Relaxed crystal structures

NaBaCeSbO6 (F-43m), relaxed in r2SCAN+rVV10:
{"group": "F-43m", "cell": {"a": 8.384}, "sites": [["Na", "4a", 0, 0, 0], ["Ba", "4b", 0.5, 0.5, 0.5], ["Ce", "4c", 0.25, 0.25, 0.25], ["Sb", "4d", 0.75, 0.75, 0.75], ["O", "24g", 0.5136, 0.25, 0.25]]}

Na2CeO3 (C2/m), relaxed in r2SCAN+rVV10:
{"group": "C2/m", "cell": {"a": 5.998, "b": 10.348, "c": 5.787, "beta": 110.48}, "sites": [["Ce", "4g", 0, 0.1674, 0], ["Na", "2b", 0, 0.5, 0], ["Na", "2c", 0, 0, 0.5], ["Na", "4h", 0, 0.6568, 0.5], ["O", "4i", 0.2143, 0, 0.224], ["O", "8j", 0.2551, 0.3194, 0.2192]]}

Na4O(O2) (C2/m), relaxed in r2SCAN+rVV10:
{"group": "C2/m", "cell": {"a": 7.177, "b": 3.698, "c": 7.337, "beta": 104.95}, "sites": [["Na", "4i", 0.5966, 0, 0.862], ["Na", "4i", 0.1385, 0, 0.4009], ["O", "4i", 0.0823, 0, 0.0874], ["O", "2d", 0, 0.5, 0.5]]}

Na6O2(O2) (C2/m), relaxed in r2SCAN+rVV10:
{"group": "C2/m", "cell": {"a": 13.698, "b": 3.744, "c": 5.681, "beta": 106.26}, "sites": [["Na", "4i", 0.5203, 0, 0.7735], ["Na", "4i", 0.1733, 0, 0.452], ["Na", "4i", 0.1813, 0, 0.9414], ["O", "4i", 0.048, 0, 0.1046], ["O", "4i", 0.677, 0, 0.699]]}

Na6O2(O2) (P-1), relaxed in r2SCAN+rVV10:
{"group": "P-1", "cell": {"a": 6.785, "b": 4.064, "c": 5.673, "alpha": 84.17, "beta": 112.61, "gamma": 110.53}, "sites": [["Na", "2i", -0.0086, 0.4421, 0.7317], ["Na", "2i", 0.3602, 0.1866, 0.4865], ["Na", "2i", 0.3318, 0.1597, 0.9574], ["O", "2i", 0.056, 0.1202, 0.1173], ["O", "2i", 0.3384, 0.6559, 0.6765]]}

Na2O2 (C2/m), relaxed in r2SCAN:
{"group": "C2/m", "cell": {"a": 6.474, "b": 4.178, "c": 4.376, "beta": 114.08}, "sites": [["Na", "4i", 0.2351, 0, 0.2532], ["O", "4i", 0.0978, 0, 0.6719]]}

Na4O(O2) (P2/m), relaxed in r2SCAN:
{"group": "P2/m", "cell": {"a": 4.911, "b": 3.6, "c": 5.907, "beta": 102.46}, "sites": [["Na", "2m", 0.4017, 0, 0.2691], ["Na", "2n", 0.0616, 0.5, 0.7762], ["O", "1a", 0, 0, 0], ["O", "2n", 0.3575, 0.5, 0.5302]]}

Na4O(O2) (P2/m), relaxed in r2SCAN+rVV10:
{"group": "P2/m", "cell": {"a": 4.875, "b": 3.588, "c": 5.886, "beta": 102.35}, "sites": [["Na", "2m", 0.4049, 0, 0.2681], ["Na", "2n", 0.06, 0.5, 0.7753], ["O", "1a", 0, 0, 0], ["O", "2n", 0.3563, 0.5, 0.5299]]}
